Relaxed structures from a DFT study of the (50-52)[1-210] symmetric tilt grain boundary in hcp Ru

They can include metastable forms and reference structures, such as a clean host or a free molecule. Learned potentials proposed many of the starting structures, and made any amorphous part.

One form of the boundary (Ru156), relaxed in r2SCAN:
156
Lattice="2.7041 0 0 0 21.8203 0 0 0 36.1216" pbc="T T T"
Ru 0.676 19.641 0.074
Ru 2.028 0.07 0.371
Ru 2.028 6.673 0.54
Ru 0.676 8.917 0.835
Ru 0.676 15.494 0.991
Ru 2.028 17.733 1.303
Ru 2.028 2.488 1.427
Ru 0.676 4.746 1.712
Ru 0.676 11.344 1.892
Ru 2.028 13.594 2.209
Ru 2.028 20.149 2.372
Ru 0.676 0.573 2.663
Ru 0.676 7.181 2.842
Ru 2.028 9.435 3.136
Ru 2.028 15.989 3.303
Ru 0.676 18.243 3.599
Ru 0.676 2.983 3.693
Ru 2.028 5.23 3.956
Ru 2.028 11.873 4.179
Ru 0.676 14.077 4.575
Ru 0.676 20.667 4.669
Ru 2.028 1.094 4.933
Ru 2.028 7.689 5.149
Ru 0.676 9.941 5.319
Ru 0.676 16.5 5.589
Ru 2.028 18.772 5.877
Ru 2.028 3.487 6.012
Ru 0.676 5.678 6.14
Ru 0.676 12.216 6.452
Ru 2.028 14.541 6.846
Ru 2.028 21.204 6.99
Ru 0.676 1.607 7.232
Ru 0.676 8.84 7.52
Ru 2.028 17.056 7.852
Ru 2.028 6.625 8.069
Ru 0.676 19.309 8.191
Ru 0.676 4.2 8.252
Ru 2.028 10.835 8.692
Ru 0.676 13.186 8.697
Ru 2.028 2.276 9.355
Ru 0.676 21.745 9.359
Ru 2.028 15.11 9.8
Ru 2.028 8.399 9.86
Ru 0.676 17.535 9.983
Ru 0.676 6.146 10.2
Ru 2.028 19.75 10.532
Ru 2.028 12.517 10.82
Ru 0.676 10.294 11.062
Ru 0.676 3.631 11.206
Ru 2.028 1.306 11.6
Ru 2.028 16.588 11.912
Ru 0.676 14.397 12.04
Ru 0.676 7.862 12.175
Ru 2.028 5.59 12.462
Ru 2.028 20.851 12.732
Ru 0.676 18.599 12.903
Ru 0.676 12.004 13.119
Ru 2.028 9.756 13.383
Ru 2.028 3.167 13.477
Ru 0.676 0.963 13.873
Ru 0.676 16.141 14.096
Ru 2.028 13.893 14.359
Ru 2.028 7.333 14.453
Ru 0.676 5.079 14.749
Ru 0.676 20.345 14.916
Ru 2.028 18.091 15.21
Ru 2.028 11.483 15.389
Ru 0.676 9.239 15.68
Ru 0.676 2.683 15.843
Ru 2.028 0.434 16.16
Ru 2.028 15.656 16.339
Ru 0.676 13.398 16.624
Ru 0.676 6.823 16.749
Ru 2.028 4.584 17.061
Ru 2.028 19.827 17.216
Ru 0.676 17.583 17.512
Ru 0.676 10.981 17.681
Ru 2.028 8.731 17.978
Ru 2.028 2.179 18.135
Ru 0.676 21.75 18.432
Ru 0.676 15.147 18.601
Ru 2.028 12.903 18.896
Ru 2.028 6.326 19.051
Ru 0.676 4.087 19.364
Ru 0.676 19.333 19.488
Ru 2.028 17.075 19.773
Ru 2.028 10.476 19.953
Ru 0.676 8.227 20.27
Ru 0.676 1.671 20.433
Ru 2.028 21.247 20.724
Ru 2.028 14.639 20.902
Ru 0.676 12.385 21.197
Ru 0.676 5.831 21.364
Ru 2.028 3.577 21.66
Ru 2.028 18.838 21.754
Ru 0.676 16.59 22.017
Ru 0.676 9.947 22.24
Ru 2.028 7.743 22.636
Ru 2.028 1.154 22.73
Ru 0.676 20.727 22.994
Ru 0.676 14.131 23.21
Ru 2.028 11.88 23.38
Ru 2.028 5.32 23.65
Ru 0.676 3.048 23.938
Ru 0.676 18.333 24.072
Ru 2.028 16.143 24.201
Ru 2.028 9.604 24.513
Ru 0.676 7.279 24.907
Ru 0.676 0.616 25.05
Ru 2.028 20.213 25.293
Ru 2.028 12.981 25.581
Ru 0.676 4.765 25.913
Ru 0.676 15.196 26.13
Ru 2.028 2.511 26.252
Ru 2.028 17.62 26.313
Ru 2.028 8.634 26.758
Ru 0.676 10.986 26.753
Ru 2.028 0.076 27.42
Ru 0.676 19.544 27.416
Ru 0.676 6.71 27.861
Ru 0.676 13.421 27.921
Ru 2.028 4.286 28.043
Ru 2.028 15.675 28.26
Ru 0.676 2.07 28.592
Ru 0.676 9.303 28.881
Ru 2.028 11.526 29.123
Ru 2.028 18.189 29.267
Ru 0.676 20.514 29.66
Ru 0.676 5.233 29.972
Ru 2.028 7.423 30.101
Ru 2.028 13.959 30.236
Ru 0.676 16.23 30.523
Ru 0.676 0.97 30.793
Ru 2.028 3.221 30.964
Ru 2.028 9.817 31.18
Ru 0.676 12.064 31.444
Ru 0.676 18.653 31.538
Ru 2.028 20.857 31.934
Ru 2.028 5.68 32.157
Ru 0.676 7.927 32.42
Ru 0.676 14.487 32.514
Ru 2.028 16.742 32.81
Ru 2.028 1.475 32.977
Ru 0.676 3.729 33.271
Ru 0.676 10.337 33.45
Ru 2.028 12.581 33.741
Ru 2.028 19.137 33.904
Ru 0.676 21.386 34.221
Ru 0.676 6.164 34.4
Ru 2.028 8.423 34.685
Ru 2.028 14.997 34.809
Ru 0.676 17.236 35.122
Ru 0.676 1.993 35.277
Ru 2.028 4.237 35.573
Ru 2.028 10.84 35.742
Ru 0.676 13.089 36.038

One form of the boundary (Ru152), relaxed in r2SCAN:
152
Lattice="2.7041 0 0 0 21.8203 0 0 0 35.2087" pbc="T T T"
Ru 1.352 19.459 0.047
Ru 0 21.715 0.34
Ru 0 6.489 0.509
Ru 1.352 8.74 0.847
Ru 1.352 15.295 1.004
Ru 0 17.543 1.278
Ru 0 2.318 1.421
Ru 1.352 4.567 1.729
Ru 1.352 11.148 1.945
Ru 0 13.383 2.25
Ru 0 19.965 2.326
Ru 1.352 0.4 2.611
Ru 1.352 6.987 2.782
Ru 0 9.251 3.127
Ru 0 15.804 3.294
Ru 1.352 18.048 3.566
Ru 1.352 2.842 3.724
Ru 0 5.081 4.027
Ru 0 11.596 4.285
Ru 1.352 13.865 4.531
Ru 1.352 20.467 4.585
Ru 0 0.907 4.849
Ru 0 7.477 4.963
Ru 1.352 16.312 5.58
Ru 1.352 9.631 5.681
Ru 0 18.582 5.828
Ru 0 3.415 6.04
Ru 1.352 5.7 6.31
Ru 1.352 12.174 6.531
Ru 0 14.426 6.809
Ru 0 20.985 6.896
Ru 1.352 1.384 7.038
Ru 0 7.744 7.447
Ru 0 10.323 7.815
Ru 0 16.865 7.885
Ru 1.352 19.088 8.113
Ru 1.352 4.332 8.439
Ru 0 12.744 8.834
Ru 0 2.143 9.048
Ru 1.352 14.968 9.112
Ru 1.352 21.611 9.118
Ru 1.352 8.665 9.489
Ru 0 6.272 9.678
Ru 1.352 17.401 10.24
Ru 0 19.716 10.265
Ru 0 10.664 10.655
Ru 0 3.89 10.818
Ru 1.352 13.2 10.96
Ru 1.352 1.656 11.161
Ru 0 15.436 11.429
Ru 0 8.061 11.673
Ru 1.352 5.834 11.966
Ru 1.352 20.985 12.145
Ru 0 18.649 12.489
Ru 0 12.092 12.801
Ru 1.352 9.91 12.918
Ru 1.352 3.402 13.109
Ru 0 1.122 13.401
Ru 0 16.369 13.661
Ru 1.352 14.092 13.807
Ru 1.352 7.532 14.012
Ru 0 5.292 14.312
Ru 0 20.509 14.395
Ru 1.352 18.303 14.773
Ru 1.352 11.65 14.997
Ru 0 9.413 15.263
Ru 0 2.865 15.379
Ru 1.352 0.604 15.664
Ru 1.352 15.85 15.827
Ru 0 13.595 16.117
Ru 0 7.021 16.305
Ru 1.352 4.782 16.599
Ru 1.352 20.014 16.748
Ru 0 17.763 17.059
Ru 0 11.17 17.26
Ru 1.352 8.928 17.551
Ru 1.352 2.361 17.651
Ru 0 0.105 17.945
Ru 0 15.331 18.114
Ru 1.352 13.08 18.451
Ru 1.352 6.525 18.608
Ru 0 4.277 18.883
Ru 0 19.502 19.025
Ru 1.352 17.253 19.334
Ru 1.352 10.673 19.549
Ru 0 1.855 19.931
Ru 0 8.437 19.855
Ru 1.352 21.42 20.215
Ru 1.352 14.834 20.386
Ru 0 12.569 20.731
Ru 0 6.016 20.898
Ru 1.352 3.772 21.17
Ru 1.352 18.978 21.328
Ru 0 16.739 21.631
Ru 0 10.224 21.889
Ru 1.352 7.955 22.136
Ru 1.352 1.353 22.189
Ru 0 20.914 22.454
Ru 0 14.343 22.567
Ru 1.352 5.509 23.184
Ru 1.352 12.19 23.285
Ru 0 3.239 23.432
Ru 0 18.405 23.644
Ru 1.352 16.12 23.915
Ru 1.352 9.646 24.135
Ru 0 7.394 24.413
Ru 0 0.835 24.5
Ru 1.352 20.436 24.642
Ru 0 14.077 25.051
Ru 0 11.497 25.419
Ru 0 4.955 25.489
Ru 1.352 2.732 25.718
Ru 1.352 17.488 26.043
Ru 0 9.077 26.438
Ru 1.352 0.21 26.722
Ru 1.352 6.852 26.717
Ru 0 19.678 26.652
Ru 1.352 13.155 27.093
Ru 0 15.549 27.282
Ru 1.352 4.419 27.844
Ru 0 2.104 27.869
Ru 0 11.157 28.259
Ru 0 17.93 28.422
Ru 1.352 8.62 28.565
Ru 1.352 20.164 28.765
Ru 0 6.384 29.034
Ru 0 13.759 29.277
Ru 1.352 15.986 29.57
Ru 1.352 0.836 29.749
Ru 0 3.172 30.093
Ru 0 9.728 30.406
Ru 1.352 11.911 30.522
Ru 1.352 18.419 30.713
Ru 0 20.698 31.005
Ru 0 5.451 31.265
Ru 1.352 7.729 31.411
Ru 1.352 14.289 31.617
Ru 0 16.529 31.916
Ru 0 1.312 31.999
Ru 1.352 3.517 32.377
Ru 1.352 10.17 32.602
Ru 0 12.407 32.868
Ru 0 18.956 32.983
Ru 1.352 21.217 33.268
Ru 1.352 5.97 33.431
Ru 0 8.225 33.722
Ru 0 14.799 33.909
Ru 1.352 17.038 34.203
Ru 1.352 1.806 34.352
Ru 0 4.057 34.663
Ru 0 10.651 34.864
Ru 1.352 12.893 35.155

One form of the boundary (Ru156), relaxed in r2SCAN:
156
Lattice="2.7041 0 0 0 21.8203 0 0 0 36.1159" pbc="T T T"
Ru 0.676 13.092 0.153
Ru 0.676 19.638 0.337
Ru 2.028 0.084 0.656
Ru 2.028 6.668 0.79
Ru 0.676 8.912 1.081
Ru 0.676 15.494 1.238
Ru 2.028 17.728 1.559
Ru 2.028 2.503 1.698
Ru 0.676 4.752 1.979
Ru 0.676 11.337 2.106
Ru 2.028 13.598 2.43
Ru 2.028 20.158 2.637
Ru 0.676 0.587 2.931
Ru 0.676 7.189 3.094
Ru 2.028 9.424 3.375
Ru 2.028 15.944 3.571
Ru 0.676 18.213 3.829
Ru 0.676 2.995 3.968
Ru 2.028 5.255 4.231
Ru 2.028 11.833 4.28
Ru 0.676 20.665 4.906
Ru 0.676 13.986 4.965
Ru 2.028 1.109 5.212
Ru 2.028 7.754 5.43
Ru 0.676 10.065 5.634
Ru 0.676 16.524 5.808
Ru 2.028 18.779 6.107
Ru 2.028 3.489 6.301
Ru 0.676 5.687 6.412
Ru 2.028 12.11 6.768
Ru 2.028 14.676 7.091
Ru 2.028 21.216 7.239
Ru 0.676 1.62 7.539
Ru 0.676 8.803 7.788
Ru 2.028 17.064 8.091
Ru 2.028 6.6 8.349
Ru 0.676 19.266 8.402
Ru 0.676 4.159 8.544
Ru 0.676 13.089 8.803
Ru 2.028 10.732 9.028
Ru 0.676 21.642 9.52
Ru 2.028 2.179 9.745
Ru 2.028 15.07 10.004
Ru 2.028 8.356 10.146
Ru 0.676 17.51 10.199
Ru 0.676 6.154 10.457
Ru 2.028 19.713 10.76
Ru 2.028 12.531 11.009
Ru 0.676 10.306 11.309
Ru 0.676 3.766 11.457
Ru 0.676 1.2 11.78
Ru 2.028 16.597 12.136
Ru 0.676 14.399 12.246
Ru 0.676 7.869 12.441
Ru 2.028 5.614 12.74
Ru 2.028 20.975 12.914
Ru 0.676 18.664 13.118
Ru 0.676 12.019 13.336
Ru 2.028 3.076 13.583
Ru 2.028 9.755 13.642
Ru 0.676 0.923 14.268
Ru 0.676 16.165 14.317
Ru 2.028 13.905 14.58
Ru 2.028 7.303 14.719
Ru 0.676 5.034 14.977
Ru 0.676 20.334 15.173
Ru 2.028 18.099 15.454
Ru 2.028 11.497 15.617
Ru 0.676 9.248 15.911
Ru 0.676 2.688 16.118
Ru 2.028 0.426 16.442
Ru 2.028 15.662 16.569
Ru 0.676 13.413 16.85
Ru 0.676 6.818 16.989
Ru 2.028 4.584 17.31
Ru 2.028 19.822 17.467
Ru 0.676 17.578 17.758
Ru 0.676 10.994 17.891
Ru 2.028 8.728 18.211
Ru 2.028 2.182 18.395
Ru 0.676 21.736 18.714
Ru 0.676 15.152 18.848
Ru 2.028 12.909 19.139
Ru 2.028 6.326 19.296
Ru 0.676 4.092 19.617
Ru 0.676 19.317 19.756
Ru 2.028 17.069 20.037
Ru 2.028 10.484 20.164
Ru 0.676 8.222 20.488
Ru 0.676 1.662 20.695
Ru 2.028 21.233 20.989
Ru 2.028 14.632 21.152
Ru 0.676 12.396 21.433
Ru 0.676 5.876 21.629
Ru 2.028 3.607 21.887
Ru 2.028 18.825 22.026
Ru 0.676 9.988 22.338
Ru 0.676 16.565 22.289
Ru 2.028 1.155 22.964
Ru 2.028 7.834 23.023
Ru 0.676 20.711 23.269
Ru 0.676 14.066 23.488
Ru 2.028 11.756 23.692
Ru 2.028 5.296 23.866
Ru 0.676 3.041 24.165
Ru 0.676 18.331 24.359
Ru 2.028 16.133 24.47
Ru 0.676 9.71 24.826
Ru 0.676 7.144 25.149
Ru 0.676 0.604 25.297
Ru 2.028 20.2 25.597
Ru 2.028 13.017 25.846
Ru 0.676 4.756 26.149
Ru 0.676 15.221 26.407
Ru 2.028 2.554 26.46
Ru 2.028 17.661 26.602
Ru 2.028 8.731 26.861
Ru 0.676 11.089 27.086
Ru 2.028 0.178 27.578
Ru 0.676 19.642 27.803
Ru 0.676 6.751 28.062
Ru 0.676 13.464 28.204
Ru 2.028 4.31 28.256
Ru 2.028 15.666 28.515
Ru 0.676 2.107 28.817
Ru 0.676 9.29 29.067
Ru 2.028 11.514 29.367
Ru 2.028 18.054 29.515
Ru 2.028 20.62 29.838
Ru 0.676 5.223 30.193
Ru 2.028 7.421 30.304
Ru 2.028 13.951 30.499
Ru 0.676 16.207 30.798
Ru 0.676 0.845 30.972
Ru 2.028 3.156 31.176
Ru 2.028 9.801 31.394
Ru 0.676 18.744 31.64
Ru 0.676 12.065 31.7
Ru 2.028 20.898 32.326
Ru 2.028 5.655 32.375
Ru 0.676 7.915 32.638
Ru 0.676 14.517 32.777
Ru 2.028 16.786 33.035
Ru 2.028 1.486 33.231
Ru 0.676 3.721 33.512
Ru 0.676 10.323 33.675
Ru 2.028 12.573 33.969
Ru 2.028 19.132 34.176
Ru 0.676 21.394 34.5
Ru 0.676 6.158 34.627
Ru 2.028 8.407 34.908
Ru 2.028 15.002 35.046
Ru 0.676 17.236 35.368
Ru 0.676 1.999 35.525
Ru 2.028 4.242 35.816
Ru 2.028 10.826 35.949

The cleaved cell (Ru156, net moment 2.5 μB), relaxed in r2SCAN:
156
Lattice="2.7041 0 0 0 21.8203 0 0 0 49.1216" pbc="T T F"
Ru 0.676 8.778 6.347
Ru 2.028 6.525 6.713
Ru 0.676 4.201 7.249
Ru 0.676 12.975 7.259
Ru 2.028 10.693 7.466
Ru 2.028 2.074 8.018
Ru 0.676 17.199 8.162
Ru 2.028 14.941 8.35
Ru 2.028 8.313 8.541
Ru 0.676 6.111 8.845
Ru 0.676 21.497 8.949
Ru 2.028 19.216 9.251
Ru 2.028 12.525 9.408
Ru 0.676 3.572 9.741
Ru 0.676 10.25 9.734
Ru 2.028 16.704 10.291
Ru 2.028 1.411 10.351
Ru 0.676 14.451 10.612
Ru 0.676 7.841 10.866
Ru 2.028 5.572 11.108
Ru 2.028 20.861 11.25
Ru 0.676 18.62 11.507
Ru 0.676 12.015 11.719
Ru 2.028 9.766 12.038
Ru 2.028 3.203 12.197
Ru 0.676 0.938 12.536
Ru 0.676 16.192 12.612
Ru 2.028 13.937 12.921
Ru 2.028 7.339 13.116
Ru 0.676 5.099 13.416
Ru 0.676 20.342 13.543
Ru 2.028 18.103 13.824
Ru 2.028 11.517 14.004
Ru 0.676 9.259 14.323
Ru 0.676 2.697 14.487
Ru 2.028 0.441 14.805
Ru 2.028 15.682 14.896
Ru 0.676 13.429 15.21
Ru 0.676 6.844 15.403
Ru 2.028 4.603 15.714
Ru 2.028 19.846 15.828
Ru 0.676 17.594 16.106
Ru 0.676 11.011 16.289
Ru 2.028 8.758 16.614
Ru 2.028 2.192 16.784
Ru 0.676 21.761 17.067
Ru 0.676 15.171 17.181
Ru 2.028 12.932 17.494
Ru 2.028 6.348 17.7
Ru 0.676 4.102 18.01
Ru 0.676 19.343 18.102
Ru 2.028 17.091 18.374
Ru 2.028 10.5 18.573
Ru 0.676 8.251 18.905
Ru 0.676 1.685 19.071
Ru 2.028 21.261 19.349
Ru 2.028 14.661 19.499
Ru 0.676 12.408 19.802
Ru 0.676 5.85 20.006
Ru 2.028 3.595 20.298
Ru 2.028 18.852 20.369
Ru 0.676 16.606 20.622
Ru 0.676 9.97 20.863
Ru 2.028 7.767 21.272
Ru 2.028 1.168 21.362
Ru 0.676 20.74 21.619
Ru 0.676 14.157 21.812
Ru 2.028 11.905 21.986
Ru 2.028 5.338 22.289
Ru 0.676 3.063 22.574
Ru 0.676 18.349 22.685
Ru 2.028 16.16 22.808
Ru 2.028 9.636 23.141
Ru 0.676 7.298 23.536
Ru 0.676 0.631 23.68
Ru 2.028 20.225 23.911
Ru 2.028 12.975 24.194
Ru 0.676 4.781 24.551
Ru 0.676 15.198 24.729
Ru 2.028 2.526 24.884
Ru 2.028 17.631 24.925
Ru 2.028 8.648 25.382
Ru 0.676 10.994 25.379
Ru 2.028 0.09 26.04
Ru 0.676 19.561 26.034
Ru 0.676 6.725 26.496
Ru 0.676 13.432 26.534
Ru 2.028 4.296 26.682
Ru 2.028 15.688 26.864
Ru 0.676 2.077 27.227
Ru 0.676 9.312 27.508
Ru 2.028 11.539 27.741
Ru 2.028 18.206 27.878
Ru 0.676 20.544 28.276
Ru 0.676 5.25 28.61
Ru 2.028 7.439 28.735
Ru 2.028 13.973 28.843
Ru 0.676 16.244 29.125
Ru 0.676 0.995 29.432
Ru 2.028 3.244 29.602
Ru 2.028 9.829 29.804
Ru 0.676 12.076 30.058
Ru 0.676 18.674 30.143
Ru 2.028 20.878 30.552
Ru 2.028 5.694 30.8
Ru 0.676 7.942 31.056
Ru 0.676 14.501 31.117
Ru 2.028 16.76 31.408
Ru 2.028 1.503 31.614
Ru 0.676 3.754 31.924
Ru 0.676 10.348 32.07
Ru 2.028 12.595 32.35
Ru 2.028 19.162 32.512
Ru 0.676 21.415 32.846
Ru 0.676 6.183 33.046
Ru 2.028 8.441 33.321
Ru 2.028 15.012 33.403
Ru 0.676 17.256 33.716
Ru 0.676 2.024 33.924
Ru 2.028 4.264 34.234
Ru 2.028 10.853 34.362
Ru 0.676 13.099 34.635
Ru 0.676 19.671 34.795
Ru 2.028 0.104 35.12
Ru 2.028 6.691 35.313
Ru 0.676 8.933 35.594
Ru 0.676 15.504 35.699
Ru 2.028 17.755 35.997
Ru 2.028 2.522 36.201
Ru 0.676 4.773 36.515
Ru 0.676 11.352 36.634
Ru 2.028 13.596 36.917
Ru 2.028 20.17 37.087
Ru 0.676 0.6 37.406
Ru 0.676 7.199 37.622
Ru 2.028 9.46 37.902
Ru 2.028 16.01 37.972
Ru 0.676 18.262 38.284
Ru 0.676 3.026 38.514
Ru 2.028 5.282 38.829
Ru 2.028 11.869 38.939
Ru 0.676 14.091 39.238
Ru 0.676 20.674 39.391
Ru 2.028 1.113 39.717
Ru 2.028 7.725 39.877
Ru 0.676 9.93 40.117
Ru 0.676 16.512 40.274
Ru 2.028 18.736 40.589
Ru 2.028 3.519 40.772
Ru 0.676 5.742 40.982
Ru 0.676 12.397 41.114
Ru 2.028 14.582 41.446
Ru 2.028 21.156 41.649
Ru 0.676 1.575 41.888
Ru 2.028 17.037 42.446
Ru 0.676 19.239 42.775

The cleaved cell (Ru156, net moment 0.8 μB), relaxed in r2SCAN:
156
Lattice="2.7041 0 0 0 21.8203 0 0 0 49.1216" pbc="T T F"
Ru 0.676 13.082 6.604
Ru 2.028 1.897 7.318
Ru 0.676 17.249 7.45
Ru 2.028 14.94 7.616
Ru 2.028 8.335 7.867
Ru 0.676 6.136 8.164
Ru 0.676 21.556 8.222
Ru 2.028 19.214 8.523
Ru 2.028 12.51 8.652
Ru 0.676 10.287 8.98
Ru 0.676 3.57 9.069
Ru 2.028 1.435 9.636
Ru 2.028 16.708 9.567
Ru 0.676 14.464 9.876
Ru 0.676 7.82 10.025
Ru 2.028 5.542 10.305
Ru 2.028 20.866 10.538
Ru 0.676 18.64 10.783
Ru 0.676 12.043 10.983
Ru 2.028 9.772 11.233
Ru 2.028 3.204 11.461
Ru 0.676 0.935 11.825
Ru 0.676 16.196 11.881
Ru 2.028 13.939 12.179
Ru 2.028 7.347 12.337
Ru 0.676 5.111 12.667
Ru 0.676 20.35 12.82
Ru 2.028 18.104 13.091
Ru 2.028 11.51 13.24
Ru 0.676 9.264 13.549
Ru 0.676 2.703 13.76
Ru 2.028 0.446 14.08
Ru 2.028 15.687 14.162
Ru 0.676 13.435 14.465
Ru 0.676 6.858 14.639
Ru 2.028 4.615 14.96
Ru 2.028 19.847 15.099
Ru 0.676 17.602 15.371
Ru 0.676 11.018 15.531
Ru 2.028 8.766 15.852
Ru 2.028 2.203 16.046
Ru 0.676 21.77 16.336
Ru 0.676 15.174 16.44
Ru 2.028 12.933 16.745
Ru 2.028 6.357 16.94
Ru 0.676 4.114 17.262
Ru 0.676 19.349 17.37
Ru 2.028 17.095 17.638
Ru 2.028 10.507 17.817
Ru 0.676 8.261 18.143
Ru 0.676 1.695 18.329
Ru 2.028 21.266 18.614
Ru 2.028 14.666 18.755
Ru 0.676 12.413 19.052
Ru 0.676 5.862 19.251
Ru 2.028 3.604 19.553
Ru 2.028 18.856 19.634
Ru 0.676 16.609 19.883
Ru 0.676 9.977 20.109
Ru 2.028 7.775 20.521
Ru 2.028 1.175 20.622
Ru 0.676 20.747 20.881
Ru 0.676 14.16 21.065
Ru 2.028 11.911 21.239
Ru 2.028 5.348 21.539
Ru 0.676 3.074 21.827
Ru 0.676 18.352 21.947
Ru 2.028 16.161 22.069
Ru 2.028 9.644 22.391
Ru 0.676 7.308 22.785
Ru 0.676 0.639 22.936
Ru 2.028 20.231 23.171
Ru 2.028 12.991 23.447
Ru 0.676 4.795 23.8
Ru 0.676 15.21 23.996
Ru 2.028 2.535 24.137
Ru 2.028 17.637 24.184
Ru 2.028 8.662 24.634
Ru 0.676 11.008 24.633
Ru 2.028 0.095 25.299
Ru 0.676 19.566 25.293
Ru 0.676 6.736 25.745
Ru 0.676 13.441 25.794
Ru 2.028 4.306 25.933
Ru 2.028 15.699 26.129
Ru 0.676 2.087 26.476
Ru 0.676 9.324 26.76
Ru 2.028 11.551 27
Ru 2.028 18.211 27.138
Ru 0.676 20.546 27.534
Ru 0.676 5.263 27.857
Ru 2.028 7.452 27.986
Ru 2.028 13.981 28.105
Ru 0.676 16.252 28.387
Ru 0.676 0.998 28.678
Ru 2.028 3.251 28.844
Ru 2.028 9.841 29.058
Ru 0.676 12.086 29.318
Ru 0.676 18.68 29.405
Ru 2.028 20.883 29.807
Ru 2.028 5.705 30.042
Ru 0.676 7.953 30.303
Ru 0.676 14.51 30.382
Ru 2.028 16.765 30.673
Ru 2.028 1.506 30.858
Ru 0.676 3.759 31.161
Ru 0.676 10.361 31.332
Ru 2.028 12.603 31.616
Ru 2.028 19.167 31.772
Ru 0.676 21.418 32.096
Ru 0.676 6.192 32.287
Ru 2.028 8.449 32.572
Ru 2.028 15.017 32.669
Ru 0.676 17.264 32.978
Ru 0.676 2.026 33.162
Ru 2.028 4.269 33.472
Ru 2.028 10.865 33.623
Ru 0.676 13.11 33.91
Ru 0.676 19.677 34.057
Ru 2.028 0.111 34.377
Ru 2.028 6.698 34.551
Ru 0.676 8.95 34.851
Ru 0.676 15.518 34.966
Ru 2.028 17.763 35.263
Ru 2.028 2.526 35.441
Ru 0.676 4.774 35.743
Ru 0.676 11.365 35.908
Ru 2.028 13.603 36.193
Ru 2.028 20.177 36.351
Ru 0.676 0.606 36.655
Ru 0.676 7.196 36.828
Ru 2.028 9.45 37.13
Ru 2.028 16.018 37.246
Ru 0.676 18.268 37.552
Ru 0.676 3.025 37.721
Ru 2.028 5.279 38.026
Ru 2.028 11.867 38.222
Ru 0.676 14.124 38.505
Ru 0.676 20.692 38.658
Ru 2.028 1.137 38.971
Ru 2.028 7.705 39.124
Ru 0.676 9.966 39.448
Ru 0.676 16.532 39.551
Ru 2.028 18.756 39.864
Ru 2.028 3.535 40.016
Ru 0.676 5.762 40.326
Ru 0.676 12.39 40.482
Ru 2.028 14.594 40.724
Ru 2.028 21.203 40.916
Ru 0.676 1.598 41.186
Ru 0.676 8.189 41.378
Ru 2.028 10.424 41.601
Ru 2.028 17.057 41.72
Ru 0.676 19.256 42.037
Ru 0.676 4.071 42.186
Ru 2.028 6.269 42.518
